Relaxed structures from a DFT study of O on C's site at the Si core of the basal 30° Shockley partial in SiC (P63mc)

They can include metastable forms and reference structures, such as a clean host or a free molecule. Learned potentials proposed many of the starting structures, and made any amorphous part.

The defect in the perfect supercell (C447OSi448), relaxed in r2SCAN:
896
Lattice="18.6574 -20.1532 -1.5388 18.6574 20.1532 1.5388 0 0 12.3107" pbc="T T T"
Si 17.772 -17.63 -0.005
C 17.766 -15.739 0
Si 15.99 -15.113 -0.005
Si 21.319 -15.117 -0.003
C 15.992 -13.225 -0.003
C 21.323 -13.23 0
Si 14.215 -12.596 -0.004
Si 19.544 -12.6 -0.006
Si 24.876 -12.598 0
C 14.215 -10.701 -0.002
C 19.546 -10.704 -0.003
C 24.877 -10.704 0
Si 10.662 -10.078 0
Si 15.993 -10.079 -0.002
Si 21.322 -10.079 -0.001
Si 26.653 -10.079 0
C 10.662 -8.189 0.001
C 15.992 -8.189 -0.001
C 21.323 -8.19 -0.001
C 26.654 -8.19 -0.001
Si 7.109 -7.56 0.002
Si 12.439 -7.559 0
Si 17.769 -7.559 -0.001
Si 23.1 -7.559 -0.001
Si 28.43 -7.558 0
C 7.109 -5.664 0.004
C 12.439 -5.663 0.001
C 17.769 -5.663 -0.001
C 23.1 -5.664 -0.001
C 28.431 -5.664 -0.001
Si 5.334 -5.043 0.003
Si 10.663 -5.04 0.002
Si 15.993 -5.04 0
Si 21.323 -5.04 -0.001
Si 26.654 -5.039 -0.001
Si 31.984 -5.036 -0.001
C 5.33 -3.152 0.008
C 10.662 -3.151 0.003
C 15.993 -3.151 0.001
C 21.323 -3.151 -0.001
C 26.654 -3.151 -0.002
C 31.987 -3.148 -0.003
Si 3.556 -2.531 0
Si 8.886 -2.521 0.004
Si 14.216 -2.52 0.002
Si 19.546 -2.52 0
Si 24.877 -2.52 -0.002
Si 30.209 -2.517 -0.003
C 35.481 -0.653 0.016
C 3.522 -0.636 0.025
C 8.884 -0.626 0.005
C 14.215 -0.625 0.002
C 19.546 -0.625 0
C 24.876 -0.625 -0.002
C 30.209 -0.624 -0.004
Si 5.326 -0.001 0.014
Si 10.662 -0.002 0.003
Si 15.993 -0.001 0.001
Si 21.323 -0.001 -0.001
C 18.672 -18.3 1.521
Si 20.437 -17.638 1.544
C 15.101 -15.74 1.533
C 20.433 -15.748 1.536
Si 18.655 -15.116 1.531
C 13.326 -13.227 1.535
C 18.658 -13.229 1.536
C 23.987 -13.232 1.538
Si 16.88 -12.597 1.535
Si 22.21 -12.598 1.537
C 11.55 -10.701 1.538
C 16.881 -10.702 1.537
C 22.211 -10.703 1.538
Si 13.327 -10.078 1.537
Si 18.658 -10.079 1.536
Si 23.988 -10.079 1.538
C 7.997 -8.189 1.541
C 13.327 -8.189 1.539
C 18.658 -8.189 1.537
C 23.988 -8.19 1.538
C 29.319 -8.19 1.539
Si 9.774 -7.559 1.54
Si 15.104 -7.559 1.538
Si 20.434 -7.559 1.538
Si 25.765 -7.559 1.538
C 9.774 -5.664 1.541
C 15.104 -5.663 1.539
C 20.435 -5.664 1.538
C 25.765 -5.664 1.537
C 31.096 -5.663 1.538
Si 7.999 -5.041 1.542
Si 13.328 -5.04 1.54
Si 18.658 -5.04 1.538
Si 23.988 -5.04 1.538
Si 29.319 -5.039 1.537
C 7.997 -3.152 1.544
C 13.327 -3.151 1.541
C 18.658 -3.151 1.539
C 23.988 -3.151 1.537
C 29.319 -3.151 1.536
Si 6.223 -2.522 1.546
Si 11.551 -2.52 1.542
Si 16.881 -2.52 1.54
Si 22.211 -2.52 1.538
Si 27.542 -2.519 1.536
Si 32.87 -2.518 1.537
C 6.219 -0.628 1.547
C 11.55 -0.625 1.542
C 16.881 -0.625 1.54
C 22.211 -0.625 1.538
C 27.541 -0.625 1.536
C 32.874 -0.624 1.537
Si 7.999 -0.002 1.544
Si 13.328 -0.001 1.541
Si 18.658 -0.001 1.539
Si 23.988 -0.001 1.537
Si 29.32 -0.001 1.533
Si 34.647 0.003 1.529
C 2.648 1.851 1.547
C 7.996 1.886 1.542
C 13.327 1.887 1.541
C 18.657 1.888 1.539
C 23.987 1.888 1.537
C 29.315 1.888 1.536
C 34.652 1.889 1.529
Si 4.443 2.504 1.544
Si 9.774 2.518 1.541
Si 15.104 2.519 1.54
Si 20.434 2.518 1.538
Si 25.764 2.518 1.536
Si 31.093 2.517 1.533
C 4.436 4.4 1.541
C 9.773 4.412 1.541
C 15.104 4.414 1.54
C 20.434 4.414 1.539
C 25.764 4.413 1.537
C 31.093 4.414 1.534
Si 7.996 5.036 1.54
Si 13.327 5.037 1.54
Si 18.657 5.037 1.54
Si 23.988 5.037 1.538
Si 29.318 5.037 1.535
C 7.996 6.924 1.539
C 13.327 6.926 1.54
C 18.657 6.926 1.54
C 23.987 6.926 1.539
C 29.318 6.926 1.537
Si 11.55 7.557 1.54
Si 16.881 7.557 1.54
Si 22.211 7.556 1.54
Si 27.542 7.556 1.538
C 11.55 9.451 1.539
C 16.881 9.453 1.54
C 22.211 9.452 1.541
C 27.542 9.452 1.539
Si 13.327 10.076 1.54
Si 18.657 10.076 1.541
Si 23.989 10.074 1.541
C 13.327 11.964 1.539
C 18.659 11.966 1.543
C 23.989 11.964 1.543
Si 15.103 12.596 1.54
Si 20.435 12.595 1.543
C 15.104 14.489 1.54
C 20.437 14.495 1.546
Si 16.871 17.639 1.547
Si 2.729 -0.005 1.577
Si 18.663 15.125 1.553
C 18.674 17.05 1.569
O 1.046 -0.749 1.803
Si 17.769 -17.649 3.072
C 17.772 -15.751 3.066
Si 15.991 -15.12 3.07
Si 21.321 -15.119 3.078
C 15.994 -13.23 3.073
C 21.322 -13.23 3.075
Si 14.216 -12.598 3.074
Si 19.545 -12.597 3.074
Si 24.876 -12.598 3.077
C 14.216 -10.702 3.076
C 19.547 -10.702 3.075
C 24.876 -10.703 3.077
Si 10.662 -10.079 3.077
Si 15.993 -10.078 3.076
Si 21.323 -10.078 3.076
Si 26.653 -10.079 3.077
C 10.662 -8.189 3.079
C 15.992 -8.189 3.077
C 21.323 -8.19 3.076
C 26.654 -8.19 3.077
Si 7.11 -7.56 3.08
Si 12.439 -7.559 3.078
Si 17.769 -7.558 3.076
Si 23.1 -7.559 3.077
Si 28.43 -7.558 3.077
C 7.11 -5.665 3.081
C 12.439 -5.663 3.079
C 17.769 -5.663 3.077
C 23.1 -5.664 3.077
C 28.43 -5.664 3.076
Si 5.335 -5.043 3.085
Si 10.663 -5.04 3.08
Si 15.993 -5.04 3.078
Si 21.323 -5.04 3.077
Si 26.653 -5.04 3.076
Si 31.982 -5.04 3.077
C 5.337 -3.154 3.087
C 10.663 -3.151 3.081
C 15.992 -3.151 3.078
C 21.323 -3.151 3.077
C 26.653 -3.151 3.075
C 31.984 -3.152 3.076
Si 3.568 -2.527 3.101
Si 8.887 -2.521 3.083
Si 14.216 -2.52 3.079
Si 19.546 -2.52 3.078
Si 24.877 -2.52 3.076
Si 30.206 -2.519 3.075
C 3.566 -0.631 3.102
C 8.886 -0.626 3.083
C 14.216 -0.625 3.08
C 19.546 -0.625 3.078
C 24.875 -0.625 3.076
C 30.207 -0.625 3.074
C 35.572 -0.635 3.052
Si 5.348 0 3.092
Si 10.663 -0.001 3.081
Si 15.993 -0.001 3.079
Si 21.323 -0.001 3.077
Si 26.653 -0.001 3.075
Si 31.983 0.001 3.069
C 5.333 1.884 3.084
C 10.662 1.887 3.08
C 15.992 1.888 3.079
C 21.322 1.888 3.077
C 26.651 1.888 3.075
C 31.983 1.888 3.071
Si 7.111 2.519 3.082
Si 12.439 2.519 3.079
Si 17.769 2.519 3.078
Si 23.099 2.518 3.076
Si 28.428 2.519 3.073
Si 33.759 2.519 3.067
C 7.107 4.412 3.079
C 12.438 4.413 3.079
C 17.769 4.414 3.078
C 23.099 4.413 3.077
C 28.428 4.414 3.074
Si 5.329 5.033 3.079
Si 10.662 5.037 3.079
Si 15.992 5.037 3.079
Si 21.322 5.037 3.078
Si 26.652 5.037 3.075
Si 31.982 5.037 3.072
C 10.661 6.925 3.079
C 15.992 6.926 3.079
C 21.322 6.926 3.079
C 26.652 6.926 3.077
Si 8.884 7.556 3.078
Si 14.215 7.557 3.079
Si 19.546 7.557 3.079
Si 24.876 7.556 3.078
Si 30.207 7.556 3.075
C 8.885 9.451 3.078
C 14.216 9.452 3.079
C 19.546 9.453 3.08
C 24.877 9.451 3.079
Si 10.661 10.075 3.078
Si 15.992 10.076 3.079
Si 21.323 10.075 3.08
Si 26.654 10.074 3.079
C 15.993 11.965 3.08
C 21.323 11.966 3.081
Si 12.438 12.595 3.078
Si 17.77 12.595 3.081
Si 23.101 12.593 3.081
C 17.771 14.495 3.084
C 23.101 14.492 3.084
Si 15.987 15.109 3.081
Si 21.326 15.105 3.086
C 15.991 16.992 3.081
C 21.328 17.013 3.092
Si 19.567 17.587 3.115
C 18.658 -18.266 4.605
Si 20.433 -17.634 4.624
C 15.102 -15.74 4.607
C 20.434 -15.741 4.616
Si 18.655 -15.117 4.61
C 13.326 -13.227 4.613
C 18.657 -13.228 4.61
C 23.988 -13.228 4.616
Si 16.88 -12.596 4.612
Si 22.21 -12.597 4.615
C 11.55 -10.701 4.616
C 16.881 -10.701 4.614
C 22.211 -10.702 4.614
Si 13.327 -10.078 4.615
Si 18.658 -10.078 4.614
Si 23.988 -10.079 4.615
C 7.997 -8.19 4.619
C 13.327 -8.189 4.616
C 18.658 -8.189 4.615
C 23.988 -8.19 4.616
C 29.319 -8.19 4.616
Si 9.774 -7.559 4.618
Si 15.104 -7.558 4.616
Si 20.434 -7.558 4.615
Si 25.765 -7.559 4.616
C 9.774 -5.664 4.619
C 15.104 -5.663 4.617
C 20.435 -5.663 4.616
C 25.765 -5.664 4.615
C 31.095 -5.664 4.616
Si 7.999 -5.041 4.621
Si 13.328 -5.04 4.617
Si 18.658 -5.04 4.616
Si 23.988 -5.04 4.615
Si 29.318 -5.039 4.615
C 7.999 -3.152 4.622
C 13.328 -3.151 4.618
C 18.658 -3.151 4.616
C 23.988 -3.151 4.615
C 29.318 -3.152 4.614
Si 6.226 -2.522 4.627
Si 11.552 -2.52 4.62
Si 16.881 -2.52 4.617
Si 22.211 -2.52 4.616
Si 27.541 -2.52 4.614
Si 32.872 -2.52 4.613
C 0.901 -0.63 4.631
C 6.225 -0.627 4.628
C 11.551 -0.625 4.62
C 16.88 -0.625 4.618
C 22.21 -0.625 4.616
C 27.54 -0.625 4.613
C 32.882 -0.626 4.603
Si 2.677 0.003 4.642
Si 8.002 -0.001 4.624
Si 13.328 -0.001 4.619
Si 18.658 -0.001 4.617
Si 23.987 -0.001 4.615
Si 29.317 -0.001 4.611
Si 34.66 0.001 4.61
C 2.669 1.886 4.622
C 7.999 1.887 4.62
C 13.327 1.887 4.618
C 18.657 1.888 4.617
C 23.986 1.887 4.615
C 29.316 1.888 4.611
C 34.651 1.885 4.604
Si 4.446 2.519 4.624
Si 9.775 2.519 4.619
Si 15.104 2.519 4.618
Si 20.434 2.518 4.616
Si 25.763 2.518 4.614
Si 31.094 2.519 4.609
C 4.442 4.411 4.619
C 9.773 4.413 4.618
C 15.104 4.413 4.618
C 20.434 4.414 4.617
C 25.763 4.413 4.614
C 31.093 4.414 4.611
Si 7.996 5.037 4.618
Si 13.327 5.037 4.618
Si 18.657 5.037 4.617
Si 23.987 5.037 4.615
Si 29.317 5.037 4.613
C 7.996 6.925 4.617
C 13.327 6.926 4.618
C 18.657 6.926 4.618
C 23.987 6.926 4.617
C 29.318 6.926 4.614
Si 11.55 7.557 4.617
Si 16.88 7.557 4.618
Si 22.211 7.556 4.617
Si 27.542 7.556 4.615
C 11.55 9.451 4.617
C 16.881 9.452 4.618
C 22.211 9.452 4.619
C 27.542 9.452 4.617
Si 13.326 10.075 4.617
Si 18.657 10.075 4.619
Si 23.989 10.074 4.618
C 13.326 11.963 4.617
C 18.658 11.966 4.62
C 23.989 11.964 4.619
Si 15.102 12.593 4.619
Si 20.436 12.592 4.622
C 15.103 14.486 4.62
C 20.437 14.491 4.624
Si 18.659 15.106 4.624
C 18.665 17.014 4.628
Si 16.875 17.624 4.614
Si 18.654 20.15 4.687
Si 17.77 -17.622 6.141
C 17.763 -15.73 6.143
Si 15.988 -15.11 6.146
C 15.99 -13.222 6.15
C 30.207 -0.625 6.147
C 35.54 -0.626 6.144
Si 31.985 0 6.147
C 31.983 1.888 6.146
Si 33.76 2.519 6.148
Si 31.982 5.037 6.149
Si 21.322 -15.114 6.157
C 21.323 -13.226 6.153
Si 14.214 -12.595 6.152
Si 19.544 -12.597 6.152
Si 24.876 -12.597 6.156
C 14.214 -10.7 6.154
C 19.546 -10.701 6.152
C 24.877 -10.702 6.155
Si 10.662 -10.078 6.155
Si 15.992 -10.078 6.153
Si 21.322 -10.078 6.153
Si 26.653 -10.078 6.155
C 10.662 -8.189 6.156
C 15.992 -8.189 6.154
C 21.323 -8.189 6.154
C 26.654 -8.19 6.155
Si 7.109 -7.56 6.158
Si 12.439 -7.559 6.155
Si 17.769 -7.558 6.154
Si 23.1 -7.559 6.154
Si 28.43 -7.558 6.155
C 7.109 -5.664 6.159
C 12.439 -5.663 6.156
C 17.769 -5.663 6.155
C 23.1 -5.664 6.154
C 28.431 -5.664 6.154
Si 5.334 -5.041 6.162
Si 10.663 -5.04 6.158
Si 15.993 -5.04 6.155
Si 21.323 -5.04 6.154
Si 26.654 -5.04 6.154
Si 31.984 -5.04 6.154
C 5.334 -3.152 6.163
C 10.663 -3.151 6.159
C 15.992 -3.151 6.156
C 21.323 -3.151 6.155
C 26.653 -3.151 6.153
C 31.985 -3.151 6.151
Si 3.558 -2.519 6.171
Si 8.888 -2.52 6.161
Si 14.216 -2.52 6.157
Si 19.546 -2.52 6.155
Si 24.877 -2.52 6.154
Si 30.207 -2.519 6.152
C 3.559 -0.626 6.171
C 8.887 -0.626 6.162
C 14.215 -0.625 6.158
C 19.546 -0.625 6.155
C 24.875 -0.625 6.153
Si -0.001 0.002 6.174
Si 5.335 -0.001 6.167
Si 10.664 -0.001 6.159
Si 15.992 -0.001 6.157
Si 21.323 -0.001 6.155
Si 26.652 -0.001 6.152
C 5.335 1.886 6.159
C 10.662 1.887 6.158
C 15.992 1.888 6.157
C 21.322 1.888 6.155
C 26.651 1.888 6.152
Si 7.11 2.519 6.159
Si 12.439 2.519 6.157
Si 17.769 2.519 6.156
Si 23.099 2.518 6.154
Si 28.427 2.519 6.15
C 7.108 4.412 6.157
C 12.438 4.413 6.157
C 17.769 4.414 6.156
C 23.099 4.413 6.154
C 28.427 4.414 6.151
Si 5.331 5.037 6.158
Si 10.662 5.037 6.157
Si 15.992 5.037 6.157
Si 21.322 5.037 6.155
Si 26.652 5.037 6.153
C 10.661 6.925 6.156
C 15.992 6.926 6.157
C 21.322 6.926 6.156
C 26.652 6.926 6.154
Si 8.884 7.556 6.156
Si 14.215 7.557 6.157
Si 19.546 7.557 6.157
Si 24.876 7.556 6.155
Si 30.207 7.556 6.153
C 8.884 9.451 6.155
C 14.215 9.451 6.156
C 19.546 9.452 6.158
C 24.876 9.452 6.157
Si 10.661 10.075 6.156
Si 15.992 10.074 6.157
Si 21.323 10.074 6.158
Si 26.654 10.074 6.156
C 15.993 11.963 6.157
C 21.323 11.964 6.159
Si 12.438 12.595 6.156
Si 17.769 12.594 6.159
Si 23.101 12.593 6.16
C 17.771 14.493 6.16
C 23.102 14.489 6.161
Si 15.99 15.112 6.157
Si 21.326 15.109 6.166
C 15.995 17.001 6.154
C 21.327 17 6.168
Si 19.554 17.629 6.181
C 18.672 -18.232 7.651
Si 20.43 -17.624 7.685
C 15.098 -15.73 7.68
C 20.436 -15.732 7.694
Si 18.649 -15.119 7.693
C 13.324 -13.224 7.69
C 18.657 -13.225 7.688
C 23.988 -13.228 7.694
Si 16.88 -12.596 7.691
Si 22.21 -12.596 7.693
C 11.549 -10.7 7.694
C 16.88 -10.7 7.692
C 22.211 -10.702 7.693
Si 13.326 -10.077 7.693
Si 18.657 -10.079 7.692
Si 23.988 -10.079 7.694
C 7.997 -8.19 7.696
C 13.327 -8.188 7.694
C 18.658 -8.189 7.693
C 23.988 -8.19 7.694
C 29.319 -8.189 7.694
Si 9.774 -7.559 7.695
Si 15.104 -7.558 7.694
Si 20.434 -7.559 7.693
Si 25.765 -7.558 7.694
C 9.774 -5.664 7.696
C 15.104 -5.663 7.694
C 20.435 -5.664 7.693
C 25.765 -5.664 7.693
C 31.097 -5.663 7.694
Si 7.998 -5.041 7.698
Si 13.328 -5.04 7.695
Si 18.658 -5.04 7.694
Si 23.988 -5.04 7.693
Si 29.319 -5.039 7.693
C 7.998 -3.152 7.699
C 13.327 -3.151 7.696
C 18.658 -3.151 7.694
C 23.988 -3.151 7.693
C 29.32 -3.151 7.691
Si 6.223 -2.521 7.702
Si 11.551 -2.52 7.698
Si 16.881 -2.52 7.695
Si 22.212 -2.52 7.693
Si 27.543 -2.519 7.692
Si 32.872 -2.518 7.691
C 0.881 -0.617 7.699
C 6.223 -0.626 7.703
C 11.55 -0.625 7.699
C 16.881 -0.625 7.695
C 22.211 -0.625 7.694
C 27.54 -0.625 7.689
C 32.866 -0.625 7.682
Si 2.654 0.001 7.708
Si 7.998 -0.001 7.7
Si 13.327 -0.001 7.697
Si 18.658 -0.001 7.695
Si 23.988 -0.001 7.693
Si 29.318 -0.001 7.688
Si 34.641 -0.002 7.682
C 2.672 1.888 7.696
C 7.997 1.887 7.698
C 13.327 1.887 7.696
C 18.657 1.888 7.695
C 23.987 1.887 7.693
C 29.314 1.888 7.686
C 34.647 1.89 7.685
Si 4.444 2.517 7.697
Si 9.774 2.519 7.697
Si 15.104 2.519 7.696
Si 20.434 2.518 7.694
Si 25.764 2.518 7.691
Si 31.091 2.518 7.685
C 4.443 4.412 7.695
C 9.773 4.413 7.696
C 15.103 4.413 7.696
C 20.434 4.414 7.694
C 25.764 4.413 7.692
C 31.092 4.414 7.687
Si 7.996 5.037 7.696
Si 13.327 5.037 7.696
Si 18.657 5.037 7.695
Si 23.988 5.036 7.693
Si 29.317 5.037 7.69
C 7.996 6.925 7.695
C 13.326 6.926 7.696
C 18.657 6.926 7.696
C 23.987 6.926 7.694
C 29.317 6.926 7.692
Si 11.549 7.557 7.695
Si 16.88 7.557 7.696
Si 22.211 7.556 7.695
Si 27.541 7.556 7.693
C 11.55 9.451 7.695
C 16.881 9.451 7.696
C 22.211 9.452 7.696
C 27.541 9.452 7.694
Si 13.326 10.075 7.695
Si 18.657 10.075 7.697
Si 23.989 10.074 7.696
C 13.327 11.963 7.695
C 18.658 11.965 7.698
C 23.989 11.963 7.697
Si 15.103 12.593 7.695
Si 20.435 12.594 7.699
C 15.103 14.486 7.694
C 20.435 14.489 7.701
Si 18.658 15.113 7.704
C 18.658 17.001 7.705
Si 16.879 17.633 7.697
Si 17.755 -17.691 9.208
C 17.76 -15.746 9.216
Si 15.996 -15.118 9.223
Si 21.322 -15.113 9.232
C 15.989 -13.224 9.228
C 21.323 -13.225 9.232
Si 14.214 -12.596 9.23
Si 19.543 -12.599 9.229
Si 24.875 -12.598 9.234
C 14.214 -10.7 9.231
C 19.546 -10.702 9.231
C 24.876 -10.703 9.233
Si 10.662 -10.078 9.233
Si 15.992 -10.078 9.231
Si 21.322 -10.079 9.232
Si 26.653 -10.079 9.233
C 10.662 -8.189 9.234
C 15.992 -8.189 9.232
C 21.323 -8.19 9.232
C 26.654 -8.19 9.233
Si 7.109 -7.56 9.235
Si 12.439 -7.558 9.233
Si 17.769 -7.559 9.232
Si 23.1 -7.559 9.232
Si 28.43 -7.558 9.233
C 7.109 -5.664 9.236
C 12.439 -5.663 9.234
C 17.769 -5.663 9.232
C 23.1 -5.664 9.232
C 28.431 -5.663 9.232
Si 5.333 -5.042 9.237
Si 10.663 -5.04 9.235
Si 15.993 -5.04 9.233
Si 21.323 -5.04 9.232
Si 26.654 -5.039 9.232
Si 31.985 -5.037 9.233
C 5.333 -3.153 9.239
C 10.662 -3.151 9.236
C 15.993 -3.151 9.234
C 21.323 -3.151 9.232
C 26.654 -3.151 9.231
C 31.987 -3.15 9.231
Si 3.557 -2.519 9.24
Si 8.886 -2.52 9.238
Si 14.216 -2.52 9.235
Si 19.546 -2.52 9.233
Si 24.877 -2.52 9.231
Si 30.209 -2.517 9.23
C 3.558 -0.626 9.244
C 8.882 -0.626 9.24
C 14.215 -0.625 9.235
C 19.546 -0.625 9.233
C 24.876 -0.625 9.231
C 30.203 -0.624 9.225
C 35.517 -0.644 9.195
Si 5.329 0 9.238
Si 10.661 -0.001 9.238
Si 15.992 -0.001 9.234
Si 21.323 -0.001 9.232
Si 26.654 -0.001 9.23
Si 31.982 0.001 9.227
C 5.332 1.887 9.238
C 10.661 1.887 9.236
C 15.992 1.888 9.234
C 21.322 1.888 9.233
C 26.652 1.887 9.23
C 31.974 1.889 9.219
Si 7.107 2.519 9.237
Si 12.438 2.518 9.235
Si 17.769 2.519 9.234
Si 23.099 2.518 9.232
Si 28.43 2.518 9.228
Si 33.745 2.531 9.223
C 7.108 4.412 9.235
C 12.438 4.413 9.235
C 17.769 4.414 9.234
C 23.099 4.413 9.232
C 28.429 4.414 9.229
Si 5.33 5.036 9.234
Si 10.661 5.037 9.235
Si 15.992 5.037 9.234
Si 21.323 5.037 9.233
Si 26.653 5.036 9.231
Si 31.982 5.04 9.226
C 10.661 6.925 9.235
C 15.992 6.926 9.235
C 21.322 6.926 9.234
C 26.653 6.926 9.232
Si 8.884 7.556 9.234
Si 14.215 7.557 9.234
Si 19.546 7.557 9.235
Si 24.877 7.556 9.233
Si 30.206 7.557 9.231
C 8.884 9.451 9.233
C 14.215 9.451 9.234
C 19.546 9.453 9.236
C 24.877 9.451 9.234
Si 10.661 10.075 9.234
Si 15.992 10.075 9.235
Si 21.323 10.074 9.236
Si 26.654 10.074 9.234
C 15.992 11.964 9.235
C 21.323 11.964 9.237
Si 12.438 12.596 9.234
Si 17.768 12.595 9.237
Si 23.1 12.594 9.236
C 17.769 14.489 9.239
C 23.1 14.489 9.238
Si 15.99 15.11 9.233
Si 21.324 15.115 9.24
C 15.991 16.992 9.229
C 21.322 17.003 9.242
Si 19.544 17.649 9.246
Si 37.271 0.039 9.267
C 0.936 -0.654 10.739
Si 34.688 0.036 10.746
C 18.672 -18.191 10.794
Si 20.431 -17.63 10.776
C 15.102 -15.732 10.769
C 20.439 -15.739 10.771
Si 18.648 -15.129 10.755
C 13.325 -13.225 10.769
C 18.656 -13.233 10.768
C 23.987 -13.232 10.773
Si 16.88 -12.598 10.766
Si 22.21 -12.597 10.771
C 11.549 -10.701 10.771
C 16.881 -10.702 10.77
C 22.211 -10.703 10.771
Si 13.327 -10.078 10.77
Si 18.657 -10.079 10.77
Si 23.988 -10.079 10.771
C 7.996 -8.189 10.774
C 13.327 -8.188 10.772
C 18.658 -8.19 10.771
C 23.988 -8.19 10.771
C 29.319 -8.189 10.772
Si 9.774 -7.559 10.773
Si 15.104 -7.558 10.771
Si 20.434 -7.559 10.771
Si 25.765 -7.558 10.771
C 9.773 -5.663 10.774
C 15.104 -5.663 10.772
C 20.435 -5.664 10.771
C 25.765 -5.664 10.771
C 31.097 -5.663 10.771
Si 7.998 -5.041 10.775
Si 13.328 -5.04 10.773
Si 18.658 -5.04 10.771
Si 23.988 -5.04 10.771
Si 29.319 -5.038 10.771
C 7.996 -3.151 10.777
C 13.327 -3.151 10.774
C 18.658 -3.151 10.772
C 23.988 -3.151 10.77
C 29.32 -3.15 10.769
Si 6.22 -2.522 10.777
Si 11.551 -2.52 10.775
Si 16.881 -2.52 10.773
Si 22.212 -2.52 10.771
Si 27.543 -2.519 10.77
Si 32.876 -2.503 10.768
C 6.209 -0.627 10.784
C 11.55 -0.625 10.775
C 16.881 -0.625 10.773
C 22.211 -0.625 10.771
C 27.541 -0.625 10.769
C 32.873 -0.615 10.756
Si 2.662 0.003 10.774
Si 7.993 -0.002 10.78
Si 13.327 -0.001 10.774
Si 18.658 -0.001 10.772
Si 23.988 -0.001 10.77
Si 29.32 -0.001 10.767
C 2.661 1.887 10.775
C 7.994 1.886 10.776
C 13.327 1.887 10.774
C 18.657 1.888 10.772
C 23.987 1.888 10.77
C 29.317 1.888 10.767
C 34.606 1.92 10.758
Si 4.438 2.518 10.773
Si 9.773 2.518 10.775
Si 15.104 2.519 10.773
Si 20.434 2.518 10.772
Si 25.765 2.518 10.769
Si 31.097 2.518 10.765
C 4.443 4.411 10.772
C 9.772 4.412 10.774
C 15.103 4.413 10.773
C 20.434 4.414 10.772
C 25.764 4.413 10.77
C 31.095 4.415 10.766
Si 7.995 5.036 10.774
Si 13.327 5.037 10.774
Si 18.657 5.037 10.773
Si 23.988 5.037 10.771
Si 29.319 5.036 10.768
C 7.995 6.924 10.773
C 13.327 6.926 10.773
C 18.657 6.926 10.773
C 23.987 6.926 10.772
C 29.317 6.926 10.77
Si 11.55 7.557 10.773
Si 16.88 7.557 10.773
Si 22.211 7.556 10.773
Si 27.542 7.556 10.771
C 11.55 9.451 10.773
C 16.881 9.452 10.774
C 22.211 9.452 10.774
C 27.541 9.452 10.772
Si 13.327 10.076 10.773
Si 18.657 10.077 10.775
Si 23.989 10.074 10.773
C 13.328 11.964 10.773
C 18.657 11.967 10.777
C 23.989 11.963 10.774
Si 15.104 12.596 10.774
Si 20.435 12.595 10.775
C 15.105 14.489 10.774
C 20.435 14.489 10.777
Si 18.659 15.118 10.777
C 18.658 17.001 10.783
Si 16.876 17.634 10.766
Si 37.002 0.235 11.771
Si 26.654 -0.001 12.308
Si 31.992 0.001 12.296
C 5.326 1.882 12.315
C 10.661 1.887 12.313
C 15.992 1.888 12.312
C 21.322 1.888 12.31
C 26.652 1.888 12.308
C 31.978 1.889 12.309
Si 7.106 2.517 12.314
Si 12.439 2.518 12.313
Si 17.769 2.519 12.311
Si 23.099 2.518 12.309
Si 28.43 2.518 12.306
Si 33.751 2.529 12.297
C 7.106 4.41 12.313
C 12.438 4.413 12.312
C 17.769 4.414 12.311
C 23.099 4.413 12.31
C 28.429 4.414 12.307
Si 5.328 5.032 12.312
Si 10.661 5.037 12.312
Si 15.992 5.037 12.312
Si 21.323 5.037 12.311
Si 26.653 5.036 12.308
Si 31.984 5.039 12.306
C 10.661 6.925 12.312
C 15.992 6.926 12.312
C 21.322 6.926 12.312
C 26.653 6.926 12.31
Si 8.884 7.556 12.311
Si 14.215 7.558 12.312
Si 19.546 7.557 12.312
Si 24.877 7.556 12.311
Si 30.207 7.557 12.309
C 8.885 9.451 12.311
C 14.216 9.453 12.312
C 19.546 9.453 12.313
C 24.876 9.452 12.312
Si 10.661 10.075 12.311
Si 15.993 10.077 12.312
Si 21.323 10.075 12.313
Si 26.654 10.074 12.312
C 15.995 11.967 12.313
C 21.323 11.965 12.315
Si 12.438 12.596 12.311
Si 17.771 12.601 12.317
Si 23.102 12.592 12.314
C 17.774 14.503 12.323
C 23.103 14.486 12.315
Si 15.991 15.119 12.313
Si 21.328 15.107 12.313
C 15.997 17.002 12.314
C 21.328 16.991 12.317
Si 19.559 17.639 12.313
